Relaxed point defects in Be2CdMg2Te5 (P21)

Each is one defect in a periodic cell, named by the atoms that it adds and removes. Nearby atoms may have rearranged, and its site needn't be the most stable one. Unless it was free, the lattice is the bulk crystal's, which may come from another functional.

P in place of one Te atom (Be12Cd6Mg12PTe29, charge +1), relaxed in r2SCAN+rVV10:
60
Lattice="7.5564 -7.0681 -0.002 -3.8234 0 10.7464 -7.5564 -14.1361 0.002" pbc="T T T"
Be -2.573 -17.714 0.109
Te -2.748 -15.264 0.055
Te 2.725 -11.678 0.075
Be 4.959 -10.584 0.136
Te -2.795 -8.129 0.091
Be -2.826 -10.549 0.437
Te -6.166 -14.702 1.749
Te 1.341 -14.946 1.853
Te 1.327 -7.816 1.853
Mg 1.296 -3.369 2.003
Mg -6.271 -10.612 2.132
Mg 1.236 -10.548 2.14
Te -1.414 -18.37 2.169
Cd -1.363 -14.136 2.213
Cd 6.197 -7.051 2.184
Cd -1.343 -6.976 2.228
Te -1.401 -4.164 2.178
Te -1.458 -11.308 2.271
Mg -4.997 -14.157 4.206
Mg -5.002 -7.09 4.244
Mg 2.538 -7.03 4.221
Te 2.678 -4.257 4.242
Be -2.548 -17.666 4.267
Te 2.741 -11.393 4.312
Be -2.488 -3.527 4.299
Te -4.826 -11.374 4.358
Be -2.506 -10.572 4.36
Te 5.077 -8.134 4.523
Te -2.454 -15.207 4.574
Te -2.443 -8.116 4.573
Te -1.486 -18.758 6.159
Te -1.331 -11.698 6.197
Te -1.341 -4.582 6.203
Te -6.557 -14.929 6.354
Te 1.025 -14.928 6.435
Be -8.886 -14.151 6.411
Mg -6.541 -10.616 6.433
Te 1.027 -7.828 6.423
Be -1.306 -14.181 6.481
Mg 1.256 -10.6 6.496
Be -1.298 -7.038 6.454
Mg 1.24 -3.56 6.513
Cd -1.958 -10.412 8.549
Cd -2.459 -3.478 8.549
Te -2.346 -0.663 8.548
Te -2.397 -14.838 8.586
Te -2.418 -7.711 8.575
Cd -2.298 -17.723 8.704
Mg -5.147 -14.338 8.654
Mg -5.154 -7.093 8.712
Mg 2.495 -7.052 8.661
Te -5.067 -18.422 8.917
Te -5.171 -4.32 8.914
Te -5.952 -11.611 9.048
P -8.191 -11.808 10.323
Be -8.623 -13.967 10.516
Be -1.251 -14.141 10.639
Te 0.97 -8.12 10.734
Be -1.231 -7.044 10.651
Te -1.059 -4.589 10.722

P in place of one Te atom (Be24Cd12Mg24PTe59, charge -1), relaxed in r2SCAN+rVV10:
120
Lattice="0 14.1361 0 11.2895 0 10.7423 11.3798 0 -10.7485" pbc="T T T"
Te 12.716 6.299 -8.902
Te 12.721 13.37 -8.9
Mg 12.661 3.529 -8.663
Mg 12.662 10.605 -8.659
Te 9.938 2.858 -8.553
Te 9.944 9.924 -8.558
Cd 10.017 0.037 -8.545
Cd 10.013 7.099 -8.545
Mg 13.927 0.004 -6.515
Mg 13.924 7.059 -6.515
Te 14.114 2.77 -6.424
Be 8.861 3.527 -6.423
Te 14.099 9.83 -6.412
Be 8.868 10.598 -6.436
Te 8.91 6.001 -6.188
Te 8.914 13.069 -6.191
Te 17.571 9.536 -4.551
Te 9.989 2.482 -4.517
Te 17.568 2.468 -4.548
Te 10.002 9.528 -4.533
Be 10.061 0.02 -4.297
Te 4.837 6.3 -4.327
Te 12.394 6.287 -4.339
Be 10.058 7.048 -4.276
Be 17.613 7.063 -4.304
Te 4.845 13.376 -4.318
Te 12.392 13.356 -4.345
Be 17.62 14.134 -4.308
Mg 5.038 3.527 -4.201
Mg 12.551 3.503 -4.237
Mg 5.015 10.607 -4.222
Mg 12.557 10.59 -4.229
Cd 16.403 3.548 -2.199
Te 9.001 6.316 -2.183
Te 16.532 6.381 -2.192
Cd 16.451 10.636 -2.2
Cd 8.922 10.701 -2.18
Te 9.016 13.516 -2.166
Te 16.545 13.455 -2.192
Mg 6.303 0.048 -2.079
Mg 6.312 7.045 -2.084
Mg 13.8 7.038 -2.061
Mg 13.818 14.134 -2.088
Cd 9.145 3.438 -1.912
Te 6.228 9.823 -1.854
Te 13.713 2.748 -1.842
Te 6.291 2.806 -1.843
Te 13.756 9.818 -1.844
Be 2.605 0.006 -0.117
Be 17.7 0.001 -0.119
Be 10.199 0.293 -0.11
Be 2.598 7.075 -0.117
Be 10.133 7.069 -0.127
Be 17.692 7.061 -0.122
P 10.378 2.425 0.016
Te 2.774 2.472 -0.008
Te 17.857 2.47 -0.018
Te 12.305 5.944 0.002
Te 4.798 6.008 0.01
Te 19.905 6.004 0.003
Te 2.765 9.545 -0.009
Te 10.303 9.542 -0.011
Te 17.866 9.533 -0.017
Te 4.812 13.083 0.009
Te 12.336 13.102 0.006
Te 19.912 13.074 0.002
Be 12.264 3.394 0.107
Be 4.996 3.529 0.11
Be 20.066 3.532 0.113
Be 4.976 10.613 0.109
Be 12.497 10.635 0.114
Be 20.072 10.604 0.112
Mg 9 3.396 1.843
Te 8.903 6.229 1.828
Te 16.439 6.292 1.845
Te 8.919 13.417 1.82
Te 16.453 13.359 1.85
Mg 16.341 3.516 2.074
Mg 16.378 10.595 2.081
Mg 8.844 10.66 2.07
Cd 13.746 0.044 2.181
Cd 6.226 0.065 2.195
Te 13.63 2.85 2.164
Te 6.187 2.88 2.173
Cd 6.239 7.097 2.185
Cd 13.717 7.082 2.153
Te 6.133 9.927 2.183
Te 13.663 9.915 2.178
Mg 10.099 0.025 4.207
Mg 17.653 0.002 4.229
Mg 10.089 7.041 4.193
Mg 17.645 7.058 4.225
Te 10.259 2.786 4.298
Te 17.813 2.771 4.318
Be 5.077 3.531 4.277
Be 12.594 3.519 4.29
Te 10.266 9.82 4.316
Te 17.823 9.831 4.328
Be 5.051 10.603 4.294
Be 12.593 10.601 4.293
Te 5.101 6.005 4.538
Te 12.651 5.999 4.545
Te 5.098 13.072 4.541
Te 12.648 13.069 4.547
Te 13.761 2.472 6.192
Te 13.749 9.539 6.187
Be 13.801 0.002 6.438
Te 8.567 6.305 6.404
Be 13.797 7.067 6.436
Te 8.574 13.369 6.399
Mg 8.744 3.532 6.486
Mg 8.748 10.601 6.503
Cd 12.654 3.564 8.549
Cd 12.652 10.643 8.545
Mg 10.007 0.004 8.648
Te 12.723 6.391 8.555
Te 12.726 13.463 8.557
Mg 10.005 7.064 8.651
Te 9.944 2.77 8.887
Te 9.95 9.833 8.891

P in place of one Te atom (Be24Cd12Mg24PTe59, atomic moments summing to 0.6 μB), relaxed in r2SCAN+rVV10:
120
Lattice="0 14.1361 0 11.2895 0 10.7423 11.3798 0 -10.7485" pbc="T T T"
Te 12.715 6.296 -8.906
Te 12.721 13.364 -8.904
Mg 12.657 3.531 -8.669
Mg 12.663 10.599 -8.664
Te 9.943 9.925 -8.551
Cd 10.022 0.022 -8.541
Te 9.938 2.845 -8.53
Cd 10.02 7.103 -8.547
Mg 13.931 7.062 -6.528
Mg 13.932 14.129 -6.522
Te 14.116 2.761 -6.435
Be 8.843 3.536 -6.405
Te 14.103 9.829 -6.418
Be 8.864 10.591 -6.429
Te 8.913 6.001 -6.189
Te 8.915 13.064 -6.179
Te 17.577 9.526 -4.553
Te 9.993 2.481 -4.481
Te 17.562 2.467 -4.541
Te 10.001 9.523 -4.525
Be 10.08 0.017 -4.295
Te 4.843 6.291 -4.322
Te 12.402 6.292 -4.343
Be 10.069 7.046 -4.283
Be 17.626 7.055 -4.31
Te 4.848 13.369 -4.315
Te 12.398 13.351 -4.344
Be 17.631 14.133 -4.309
Mg 5.022 3.524 -4.214
Mg 12.562 3.518 -4.249
Mg 5.013 10.598 -4.224
Mg 12.562 10.58 -4.231
Cd 16.414 3.557 -2.182
Te 9.003 6.316 -2.18
Te 16.542 6.379 -2.193
Cd 16.462 10.626 -2.198
Cd 8.921 10.691 -2.173
Te 16.557 13.449 -2.193
Te 9.023 13.511 -2.167
Mg 6.298 0.024 -2.072
Mg 6.305 7.046 -2.078
Mg 13.816 7.042 -2.069
Mg 13.834 14.115 -2.091
Cd 9.054 3.465 -1.914
Te 6.227 9.823 -1.852
Te 13.708 2.734 -1.848
Te 6.259 2.786 -1.841
Te 13.762 9.816 -1.845
Be 2.602 -0.001 -0.122
Be 10.23 0.263 -0.111
Be 2.596 7.07 -0.122
Be 10.15 7.074 -0.127
Be 17.703 7.059 -0.12
Be 17.71 14.132 -0.118
P 10.417 2.401 -0.025
Te 2.763 2.465 -0.018
Te 17.866 2.463 -0.014
Te 12.315 5.944 -0.002
Te 4.795 6.003 0.011
Te 19.912 5.999 0.007
Te 2.765 9.536 -0.014
Te 10.312 9.538 -0.011
Te 17.872 9.529 -0.014
Te 4.806 13.07 0.011
Te 12.348 13.089 0.009
Te 19.917 13.068 0.006
Be 12.29 3.415 0.094
Be 4.971 3.531 0.114
Be 20.066 3.534 0.115
Be 4.972 10.601 0.112
Be 12.505 10.622 0.114
Be 20.075 10.598 0.112
Mg 8.948 3.424 1.803
Te 8.909 6.231 1.819
Te 16.448 6.287 1.844
Te 8.923 13.43 1.811
Te 16.466 13.352 1.851
Mg 16.347 3.518 2.066
Mg 16.383 10.586 2.08
Mg 8.847 10.659 2.061
Cd 13.766 0.029 2.185
Cd 6.212 0.052 2.193
Te 13.634 2.837 2.159
Te 6.174 2.868 2.166
Cd 6.239 7.099 2.18
Cd 13.734 7.077 2.151
Te 6.14 9.926 2.184
Te 13.669 9.905 2.176
Mg 10.115 0.009 4.211
Te 10.255 2.776 4.232
Mg 10.099 7.04 4.193
Mg 17.647 7.056 4.229
Mg 17.656 14.13 4.234
Te 17.806 2.763 4.319
Be 5.074 3.535 4.285
Be 12.584 3.522 4.275
Te 10.267 9.819 4.306
Te 17.822 9.825 4.33
Be 5.055 10.597 4.297
Be 12.598 10.587 4.291
Te 5.107 6.002 4.534
Te 12.655 5.992 4.536
Te 5.106 13.066 4.545
Te 12.659 13.054 4.543
Te 13.747 2.46 6.181
Te 13.752 9.527 6.186
Te 8.58 6.295 6.4
Be 13.804 7.058 6.433
Te 8.585 13.368 6.401
Be 13.805 14.13 6.435
Mg 8.745 3.525 6.463
Mg 8.753 10.593 6.503
Cd 12.652 3.565 8.538
Te 12.727 6.386 8.548
Cd 12.655 10.635 8.542
Te 12.73 13.454 8.549
Mg 10.017 0 8.655
Mg 10.013 7.059 8.651
Te 9.948 2.768 8.878
Te 9.954 9.827 8.893
